Relaxed structures from a DFT study of Ir(EtCp)(CO)2 adsorbed on Ir(111)

They can include metastable forms and reference structures, such as a clean host or a free molecule. Learned potentials proposed many of the starting structures, and made any amorphous part.

A slab (C9H9Ir151O2), relaxed in rev-vdW-DF2 with the first 100 atoms held:
171
Lattice="13.643 0 0 -6.8215 11.8152 0 0 0 30" pbc="T T F"
Ir 1.364 0.788 6
Ir 4.093 0.788 6
Ir 6.821 0.788 6
Ir 9.55 0.788 6
Ir 12.279 0.788 6
Ir 0 3.151 6
Ir 2.729 3.151 6
Ir 5.457 3.151 6
Ir 8.186 3.151 6
Ir 10.914 3.151 6
Ir -1.364 5.514 6
Ir 1.364 5.514 6
Ir 4.093 5.514 6
Ir 6.822 5.514 6
Ir 9.55 5.514 6
Ir -2.729 7.877 6
Ir 0 7.877 6
Ir 2.729 7.877 6
Ir 5.457 7.877 6
Ir 8.186 7.877 6
Ir -4.093 10.24 6
Ir -1.364 10.24 6
Ir 1.364 10.24 6
Ir 4.093 10.24 6
Ir 6.822 10.24 6
Ir 0 0 8.228
Ir 2.729 0 8.228
Ir 5.457 0 8.228
Ir 8.186 0 8.228
Ir 10.914 0 8.228
Ir -1.364 2.363 8.228
Ir 1.364 2.363 8.228
Ir 4.093 2.363 8.228
Ir 6.822 2.363 8.228
Ir 9.55 2.363 8.228
Ir -2.729 4.726 8.228
Ir 0 4.726 8.228
Ir 2.729 4.726 8.228
Ir 5.457 4.726 8.228
Ir 8.186 4.726 8.228
Ir -4.093 7.089 8.228
Ir -1.364 7.089 8.228
Ir 1.364 7.089 8.228
Ir 4.093 7.089 8.228
Ir 6.821 7.089 8.228
Ir -5.457 9.452 8.228
Ir -2.729 9.452 8.228
Ir 0 9.452 8.228
Ir 2.729 9.452 8.228
Ir 5.457 9.452 8.228
Ir 0 1.575 10.456
Ir 2.729 1.575 10.456
Ir 5.457 1.575 10.456
Ir 8.186 1.575 10.456
Ir 10.914 1.575 10.456
Ir -1.364 3.938 10.456
Ir 1.364 3.938 10.456
Ir 4.093 3.938 10.456
Ir 6.822 3.938 10.456
Ir 9.55 3.938 10.456
Ir -2.729 6.301 10.456
Ir 0 6.301 10.456
Ir 2.729 6.301 10.456
Ir 5.457 6.301 10.456
Ir 8.186 6.301 10.456
Ir -4.093 8.665 10.456
Ir -1.364 8.665 10.456
Ir 1.364 8.665 10.456
Ir 4.093 8.665 10.456
Ir 6.821 8.665 10.456
Ir -5.457 11.027 10.456
Ir -2.729 11.027 10.456
Ir 0 11.027 10.456
Ir 2.729 11.027 10.456
Ir 5.457 11.027 10.456
Ir 1.364 0.788 12.684
Ir 4.093 0.788 12.684
Ir 6.821 0.788 12.684
Ir 9.55 0.788 12.684
Ir 12.279 0.788 12.684
Ir 0 3.151 12.684
Ir 2.729 3.151 12.684
Ir 5.457 3.151 12.684
Ir 8.186 3.151 12.684
Ir 10.914 3.151 12.684
Ir -1.364 5.514 12.684
Ir 1.364 5.514 12.684
Ir 4.093 5.514 12.684
Ir 6.822 5.514 12.684
Ir 9.55 5.514 12.684
Ir -2.729 7.877 12.684
Ir 0 7.877 12.684
Ir 2.729 7.877 12.684
Ir 5.457 7.877 12.684
Ir 8.186 7.877 12.684
Ir -4.093 10.24 12.684
Ir -1.364 10.24 12.684
Ir 1.364 10.24 12.684
Ir 4.093 10.24 12.684
Ir 6.822 10.24 12.684
Ir 8.183 0.005 14.903
Ir 10.912 0 14.893
Ir 1.369 2.36 14.894
Ir 4.102 2.363 14.9
Ir 6.823 2.386 14.924
Ir 9.541 2.377 14.915
Ir 12.276 2.363 14.894
Ir -0.001 4.727 14.896
Ir 2.736 4.725 14.903
Ir 5.477 4.716 14.921
Ir 8.187 4.734 14.9
Ir 10.909 4.726 14.919
Ir -4.077 7.096 14.94
Ir -1.379 7.091 14.918
Ir 1.36 7.09 14.896
Ir 4.095 7.087 14.897
Ir 6.812 7.088 14.867
Ir -5.435 9.439 14.927
Ir -2.725 9.437 14.921
Ir -0.013 9.445 14.913
Ir 2.721 9.454 14.894
Ir 5.46 9.454 14.897
Ir -6.819 11.809 14.898
Ir -4.088 11.805 14.897
Ir -1.361 11.813 14.912
Ir 8.184 1.546 17.086
Ir 0.003 1.569 17.083
Ir 2.72 1.576 17.084
Ir 5.452 1.574 17.093
Ir 10.92 1.557 17.076
Ir -1.341 3.925 17.073
Ir 1.371 3.931 17.082
Ir 4.083 3.933 17.08
Ir 9.597 3.886 17.094
Ir 0.039 6.285 17.071
Ir 2.731 6.306 17.081
Ir 5.433 6.324 17.069
Ir 8.142 6.361 17.069
Ir 1.367 8.662 17.079
Ir 4.079 8.67 17.084
Ir 6.789 8.66 17.06
Ir 0.002 11.027 17.085
Ir 2.731 11.022 17.083
Ir 5.448 11.034 17.081
Ir -5.47 11.053 17.078
Ir -2.725 11.067 17.075
Ir -2.692 6.284 17.167
Ir -1.366 8.648 17.179
Ir 6.816 3.941 17.346
Ir -4.154 8.686 17.322
Ir 8.686 5.014 19.212
C -2.455 6.758 19.25
C -2.002 8.204 19.188
C 6.749 4.21 19.306
C -3.258 8.986 19.305
C -4.395 8.127 19.514
H -3.251 10.034 19.621
H -1.745 6.054 19.697
H 7.104 8.108 19.712
C -3.856 6.743 19.835
H -1.156 8.5 19.826
H 7.853 9.697 19.913
O 6.042 4.122 20.248
C 7.975 8.628 20.153
C 9.391 3.976 20.6
H -3.814 6.64 20.937
O 9.896 3.311 21.402
C 7.955 8.432 21.676
H 7.929 7.367 21.951
H 7.058 8.905 22.098
H -4.807 8.891 22.15

A slab (C9H9Ir151O2), relaxed in rev-vdW-DF2 with the first 100 atoms held:
171
Lattice="13.643 0 0 -6.8215 11.8152 0 0 0 30" pbc="T T F"
Ir 1.364 0.788 6
Ir 4.093 0.788 6
Ir 6.821 0.788 6
Ir 9.55 0.788 6
Ir 12.279 0.788 6
Ir 0 3.151 6
Ir 2.729 3.151 6
Ir 5.457 3.151 6
Ir 8.186 3.151 6
Ir 10.914 3.151 6
Ir -1.364 5.514 6
Ir 1.364 5.514 6
Ir 4.093 5.514 6
Ir 6.822 5.514 6
Ir 9.55 5.514 6
Ir -2.729 7.877 6
Ir 0 7.877 6
Ir 2.729 7.877 6
Ir 5.457 7.877 6
Ir 8.186 7.877 6
Ir -4.093 10.24 6
Ir -1.364 10.24 6
Ir 1.364 10.24 6
Ir 4.093 10.24 6
Ir 6.822 10.24 6
Ir 0 0 8.228
Ir 2.729 0 8.228
Ir 5.457 0 8.228
Ir 8.186 0 8.228
Ir 10.914 0 8.228
Ir -1.364 2.363 8.228
Ir 1.364 2.363 8.228
Ir 4.093 2.363 8.228
Ir 6.822 2.363 8.228
Ir 9.55 2.363 8.228
Ir -2.729 4.726 8.228
Ir 0 4.726 8.228
Ir 2.729 4.726 8.228
Ir 5.457 4.726 8.228
Ir 8.186 4.726 8.228
Ir -4.093 7.089 8.228
Ir -1.364 7.089 8.228
Ir 1.364 7.089 8.228
Ir 4.093 7.089 8.228
Ir 6.821 7.089 8.228
Ir -5.457 9.452 8.228
Ir -2.729 9.452 8.228
Ir 0 9.452 8.228
Ir 2.729 9.452 8.228
Ir 5.457 9.452 8.228
Ir 0 1.575 10.456
Ir 2.729 1.575 10.456
Ir 5.457 1.575 10.456
Ir 8.186 1.575 10.456
Ir 10.914 1.575 10.456
Ir -1.364 3.938 10.456
Ir 1.364 3.938 10.456
Ir 4.093 3.938 10.456
Ir 6.822 3.938 10.456
Ir 9.55 3.938 10.456
Ir -2.729 6.301 10.456
Ir 0 6.301 10.456
Ir 2.729 6.301 10.456
Ir 5.457 6.301 10.456
Ir 8.186 6.301 10.456
Ir -4.093 8.665 10.456
Ir -1.364 8.665 10.456
Ir 1.364 8.665 10.456
Ir 4.093 8.665 10.456
Ir 6.821 8.665 10.456
Ir -5.457 11.027 10.456
Ir -2.729 11.027 10.456
Ir 0 11.027 10.456
Ir 2.729 11.027 10.456
Ir 5.457 11.027 10.456
Ir 1.364 0.788 12.684
Ir 4.093 0.788 12.684
Ir 6.821 0.788 12.684
Ir 9.55 0.788 12.684
Ir 12.279 0.788 12.684
Ir 0 3.151 12.684
Ir 2.729 3.151 12.684
Ir 5.457 3.151 12.684
Ir 8.186 3.151 12.684
Ir 10.914 3.151 12.684
Ir -1.364 5.514 12.684
Ir 1.364 5.514 12.684
Ir 4.093 5.514 12.684
Ir 6.822 5.514 12.684
Ir 9.55 5.514 12.684
Ir -2.729 7.877 12.684
Ir 0 7.877 12.684
Ir 2.729 7.877 12.684
Ir 5.457 7.877 12.684
Ir 8.186 7.877 12.684
Ir -4.093 10.24 12.684
Ir -1.364 10.24 12.684
Ir 1.364 10.24 12.684
Ir 4.093 10.24 12.684
Ir 6.822 10.24 12.684
Ir 5.471 0.002 14.94
Ir 8.174 0.001 14.922
Ir 6.791 2.348 14.908
Ir 1.371 2.355 14.91
Ir 4.106 2.356 14.919
Ir 9.548 2.356 14.912
Ir 12.27 2.354 14.909
Ir -2.728 4.725 14.897
Ir 0.001 4.72 14.896
Ir 2.73 4.722 14.898
Ir 5.461 4.719 14.897
Ir 8.186 4.721 14.898
Ir -4.086 7.092 14.898
Ir -1.362 7.093 14.905
Ir 1.362 7.091 14.902
Ir 4.093 7.087 14.897
Ir 6.824 7.089 14.896
Ir 2.72 9.445 14.882
Ir -5.448 9.456 14.897
Ir -2.718 9.461 14.911
Ir 0.003 9.475 14.919
Ir 5.46 9.453 14.9
Ir -6.818 11.813 14.902
Ir -4.073 11.813 14.914
Ir 4.081 11.813 14.92
Ir 0.001 1.573 17.087
Ir 2.691 1.597 17.068
Ir 10.912 1.57 17.118
Ir 8.189 1.663 17.065
Ir -1.367 3.94 17.086
Ir 1.36 3.946 17.084
Ir 4.088 3.971 17.079
Ir 6.825 3.967 17.074
Ir 9.563 3.963 17.083
Ir -2.727 6.295 17.086
Ir -0.001 6.286 17.084
Ir 2.73 6.296 17.088
Ir 5.46 6.309 17.083
Ir 8.186 6.311 17.084
Ir -1.359 8.634 17.076
Ir 1.38 8.639 17.075
Ir -4.103 8.655 17.083
Ir 4.097 8.658 17.074
Ir 6.829 8.661 17.081
Ir -5.467 11.019 17.083
Ir 2.777 10.968 17.092
Ir 5.471 11.026 17.09
Ir -2.715 11.002 17.151
Ir 5.467 1.618 17.3
Ir 0.008 10.982 17.31
Ir 8.772 0.425 19.221
C 4.557 1.018 19.237
C -2.215 11.35 19.181
C -0.75 10.982 19.367
C 5.874 1.548 19.463
H 3.639 1.554 19.502
H -1.142 8.886 19.575
H -2.947 10.805 19.796
C 6.75 0.406 19.915
H 6.038 2.553 19.857
H 0.521 9.319 19.945
C -0.519 9.657 20.081
C 9.185 1.924 20.262
C 2.605 10.912 20.413
O 9.487 2.845 20.891
H 6.809 0.411 21.018
O 3.053 10.119 21.122
C -0.87 9.683 21.572
H -1.895 10.044 21.745
H -0.794 8.671 21.995
H -0.182 10.33 22.137

A slab (C9H9Ir151O2), relaxed in rev-vdW-DF2 with the first 100 atoms held:
171
Lattice="13.643 0 0 -6.8215 11.8152 0 0 0 30" pbc="T T F"
Ir 1.364 0.788 6
Ir 4.093 0.788 6
Ir 6.821 0.788 6
Ir 9.55 0.788 6
Ir 12.279 0.788 6
Ir 0 3.151 6
Ir 2.729 3.151 6
Ir 5.457 3.151 6
Ir 8.186 3.151 6
Ir 10.914 3.151 6
Ir -1.364 5.514 6
Ir 1.364 5.514 6
Ir 4.093 5.514 6
Ir 6.822 5.514 6
Ir 9.55 5.514 6
Ir -2.729 7.877 6
Ir 0 7.877 6
Ir 2.729 7.877 6
Ir 5.457 7.877 6
Ir 8.186 7.877 6
Ir -4.093 10.24 6
Ir -1.364 10.24 6
Ir 1.364 10.24 6
Ir 4.093 10.24 6
Ir 6.822 10.24 6
Ir 0 0 8.228
Ir 2.729 0 8.228
Ir 5.457 0 8.228
Ir 8.186 0 8.228
Ir 10.914 0 8.228
Ir -1.364 2.363 8.228
Ir 1.364 2.363 8.228
Ir 4.093 2.363 8.228
Ir 6.822 2.363 8.228
Ir 9.55 2.363 8.228
Ir -2.729 4.726 8.228
Ir 0 4.726 8.228
Ir 2.729 4.726 8.228
Ir 5.457 4.726 8.228
Ir 8.186 4.726 8.228
Ir -4.093 7.089 8.228
Ir -1.364 7.089 8.228
Ir 1.364 7.089 8.228
Ir 4.093 7.089 8.228
Ir 6.821 7.089 8.228
Ir -5.457 9.452 8.228
Ir -2.729 9.452 8.228
Ir 0 9.452 8.228
Ir 2.729 9.452 8.228
Ir 5.457 9.452 8.228
Ir 0 1.575 10.456
Ir 2.729 1.575 10.456
Ir 5.457 1.575 10.456
Ir 8.186 1.575 10.456
Ir 10.914 1.575 10.456
Ir -1.364 3.938 10.456
Ir 1.364 3.938 10.456
Ir 4.093 3.938 10.456
Ir 6.822 3.938 10.456
Ir 9.55 3.938 10.456
Ir -2.729 6.301 10.456
Ir 0 6.301 10.456
Ir 2.729 6.301 10.456
Ir 5.457 6.301 10.456
Ir 8.186 6.301 10.456
Ir -4.093 8.665 10.456
Ir -1.364 8.665 10.456
Ir 1.364 8.665 10.456
Ir 4.093 8.665 10.456
Ir 6.821 8.665 10.456
Ir -5.457 11.027 10.456
Ir -2.729 11.027 10.456
Ir 0 11.027 10.456
Ir 2.729 11.027 10.456
Ir 5.457 11.027 10.456
Ir 1.364 0.788 12.684
Ir 4.093 0.788 12.684
Ir 6.821 0.788 12.684
Ir 9.55 0.788 12.684
Ir 12.279 0.788 12.684
Ir 0 3.151 12.684
Ir 2.729 3.151 12.684
Ir 5.457 3.151 12.684
Ir 8.186 3.151 12.684
Ir 10.914 3.151 12.684
Ir -1.364 5.514 12.684
Ir 1.364 5.514 12.684
Ir 4.093 5.514 12.684
Ir 6.822 5.514 12.684
Ir 9.55 5.514 12.684
Ir -2.729 7.877 12.684
Ir 0 7.877 12.684
Ir 2.729 7.877 12.684
Ir 5.457 7.877 12.684
Ir 8.186 7.877 12.684
Ir -4.093 10.24 12.684
Ir -1.364 10.24 12.684
Ir 1.364 10.24 12.684
Ir 4.093 10.24 12.684
Ir 6.822 10.24 12.684
Ir -1.363 2.366 14.895
Ir 1.369 2.365 14.9
Ir 4.09 2.361 14.897
Ir 6.822 2.362 14.896
Ir 9.548 2.368 14.904
Ir -2.732 4.731 14.9
Ir 0.009 4.731 14.897
Ir 2.73 4.75 14.925
Ir 5.465 4.715 14.865
Ir 8.184 4.747 14.919
Ir -1.363 7.091 14.913
Ir 1.38 7.096 14.925
Ir 4.078 7.097 14.938
Ir 6.813 7.083 14.905
Ir 9.531 7.077 14.922
Ir -2.73 9.447 14.902
Ir 0.012 9.445 14.91
Ir 2.739 9.437 14.917
Ir 5.459 9.448 14.92
Ir 8.181 9.435 14.915
Ir -6.819 11.812 14.893
Ir -4.091 11.811 14.895
Ir -1.361 11.806 14.891
Ir 1.367 11.809 14.897
Ir 4.095 11.812 14.894
Ir 0.002 1.582 17.084
Ir 2.729 1.564 17.08
Ir 5.457 1.562 17.083
Ir 8.182 1.576 17.083
Ir 10.917 1.585 17.083
Ir -1.361 3.932 17.083
Ir 1.353 3.915 17.083
Ir 4.107 3.911 17.061
Ir 6.816 3.903 17.067
Ir 9.558 3.935 17.08
Ir 5.425 6.23 17.067
Ir -2.726 6.298 17.089
Ir -0.034 6.282 17.075
Ir -4.065 8.683 17.087
Ir -1.362 8.667 17.081
Ir 6.839 8.73 17.091
Ir -5.446 11.041 17.08
Ir -2.724 11.034 17.084
Ir -0.001 11.032 17.078
Ir 2.726 11.072 17.07
Ir 5.46 11.059 17.076
Ir 1.379 8.679 17.166
Ir 4.094 8.704 17.172
Ir 2.746 6.236 17.343
Ir 8.183 6.303 17.35
Ir 6.308 7.382 19.215
C 2.077 8.371 19.174
C 8.013 6.127 19.304
C 2.023 6.892 19.291
C 3.554 8.697 19.252
H 5.252 4.104 19.585
C 3.326 6.336 19.558
H 1.107 6.386 19.613
H 3.808 9.668 19.692
H 1.392 8.956 19.807
C 4.26 7.497 19.855
H 2.758 4.302 19.96
O 8.455 5.586 20.256
C 3.447 5.062 20.365
C 4.845 4.48 20.538
C 6.87 8.524 20.586
H 5.554 5.23 20.93
H 4.343 7.592 20.957
H 4.827 3.638 21.245
H 3.053 5.323 21.369
O 7.208 9.304 21.371

A slab (C9H9Ir151O2), relaxed in rev-vdW-DF2 with the first 100 atoms held:
171
Lattice="13.643 0 0 -6.8215 11.8152 0 0 0 30" pbc="T T F"
Ir 1.364 0.788 6
Ir 4.093 0.788 6
Ir 6.821 0.788 6
Ir 9.55 0.788 6
Ir 12.279 0.788 6
Ir 0 3.151 6
Ir 2.729 3.151 6
Ir 5.457 3.151 6
Ir 8.186 3.151 6
Ir 10.914 3.151 6
Ir -1.364 5.514 6
Ir 1.364 5.514 6
Ir 4.093 5.514 6
Ir 6.822 5.514 6
Ir 9.55 5.514 6
Ir -2.729 7.877 6
Ir 0 7.877 6
Ir 2.729 7.877 6
Ir 5.457 7.877 6
Ir 8.186 7.877 6
Ir -4.093 10.24 6
Ir -1.364 10.24 6
Ir 1.364 10.24 6
Ir 4.093 10.24 6
Ir 6.822 10.24 6
Ir 0 0 8.228
Ir 2.729 0 8.228
Ir 5.457 0 8.228
Ir 8.186 0 8.228
Ir 10.914 0 8.228
Ir -1.364 2.363 8.228
Ir 1.364 2.363 8.228
Ir 4.093 2.363 8.228
Ir 6.822 2.363 8.228
Ir 9.55 2.363 8.228
Ir -2.729 4.726 8.228
Ir 0 4.726 8.228
Ir 2.729 4.726 8.228
Ir 5.457 4.726 8.228
Ir 8.186 4.726 8.228
Ir -4.093 7.089 8.228
Ir -1.364 7.089 8.228
Ir 1.364 7.089 8.228
Ir 4.093 7.089 8.228
Ir 6.821 7.089 8.228
Ir -5.457 9.452 8.228
Ir -2.729 9.452 8.228
Ir 0 9.452 8.228
Ir 2.729 9.452 8.228
Ir 5.457 9.452 8.228
Ir 0 1.575 10.456
Ir 2.729 1.575 10.456
Ir 5.457 1.575 10.456
Ir 8.186 1.575 10.456
Ir 10.914 1.575 10.456
Ir -1.364 3.938 10.456
Ir 1.364 3.938 10.456
Ir 4.093 3.938 10.456
Ir 6.822 3.938 10.456
Ir 9.55 3.938 10.456
Ir -2.729 6.301 10.456
Ir 0 6.301 10.456
Ir 2.729 6.301 10.456
Ir 5.457 6.301 10.456
Ir 8.186 6.301 10.456
Ir -4.093 8.665 10.456
Ir -1.364 8.665 10.456
Ir 1.364 8.665 10.456
Ir 4.093 8.665 10.456
Ir 6.821 8.665 10.456
Ir -5.457 11.027 10.456
Ir -2.729 11.027 10.456
Ir 0 11.027 10.456
Ir 2.729 11.027 10.456
Ir 5.457 11.027 10.456
Ir 1.364 0.788 12.684
Ir 4.093 0.788 12.684
Ir 6.821 0.788 12.684
Ir 9.55 0.788 12.684
Ir 12.279 0.788 12.684
Ir 0 3.151 12.684
Ir 2.729 3.151 12.684
Ir 5.457 3.151 12.684
Ir 8.186 3.151 12.684
Ir 10.914 3.151 12.684
Ir -1.364 5.514 12.684
Ir 1.364 5.514 12.684
Ir 4.093 5.514 12.684
Ir 6.822 5.514 12.684
Ir 9.55 5.514 12.684
Ir -2.729 7.877 12.684
Ir 0 7.877 12.684
Ir 2.729 7.877 12.684
Ir 5.457 7.877 12.684
Ir 8.186 7.877 12.684
Ir -4.093 10.24 12.684
Ir -1.364 10.24 12.684
Ir 1.364 10.24 12.684
Ir 4.093 10.24 12.684
Ir 6.822 10.24 12.684
Ir -1.361 2.361 14.89
Ir 1.366 2.359 14.893
Ir 4.098 2.355 14.89
Ir 6.823 2.356 14.896
Ir 9.552 2.362 14.89
Ir -2.726 4.731 14.903
Ir -0.001 4.733 14.902
Ir 2.728 4.725 14.896
Ir 5.46 4.725 14.894
Ir 8.192 4.725 14.896
Ir -4.08 7.092 14.903
Ir -1.355 7.115 14.926
Ir 1.359 7.106 14.915
Ir 4.092 7.09 14.896
Ir 6.83 7.089 14.892
Ir -5.439 9.45 14.906
Ir -0.009 9.449 14.934
Ir 2.716 9.443 14.918
Ir -2.718 9.45 14.937
Ir 5.461 9.451 14.896
Ir -6.807 11.806 14.912
Ir -4.078 11.809 14.908
Ir -1.385 11.787 14.948
Ir 1.36 11.802 14.909
Ir 4.088 11.807 14.9
Ir -0.005 1.588 17.078
Ir 2.721 1.616 17.071
Ir 5.462 1.609 17.079
Ir 8.201 1.593 17.08
Ir 10.916 1.581 17.081
Ir -1.365 3.924 17.084
Ir 1.362 3.935 17.085
Ir 4.103 3.937 17.081
Ir 6.823 3.941 17.083
Ir 9.549 3.928 17.082
Ir -2.728 6.266 17.079
Ir 0.001 6.266 17.08
Ir 2.752 6.26 17.068
Ir 5.47 6.292 17.078
Ir 8.174 6.282 17.076
Ir -4.101 8.623 17.116
Ir 4.133 8.665 17.075
Ir 6.806 8.652 17.072
Ir 5.462 11.026 17.082
Ir -5.495 11.055 17.073
Ir 0.001 11.1 17.066
Ir 2.758 11.051 17.085
Ir 1.439 8.592 17.246
Ir -1.419 8.618 17.348
Ir -2.734 11.08 17.288
C 1.611 8.395 19.195
C -3.771 8.966 19.154
C -3.868 10.446 19.161
Ir 0.194 9.903 19.27
C -2.311 8.647 19.421
H -4.815 10.965 19.379
C -2.587 11.029 19.471
H -2.541 6.517 19.581
H -4.521 8.416 19.739
H 4.329 0.223 19.877
C -1.722 9.914 20.01
H -0.972 7.097 20.131
O 2.056 7.789 20.108
C -2.048 7.336 20.15
C 0.927 11.076 20.502
H -1.699 9.94 21.115
O 8.21 0.05 21.215
C -2.559 7.313 21.596
H -3.633 7.542 21.656
H -2.405 6.315 22.03
H -2.021 8.035 22.228
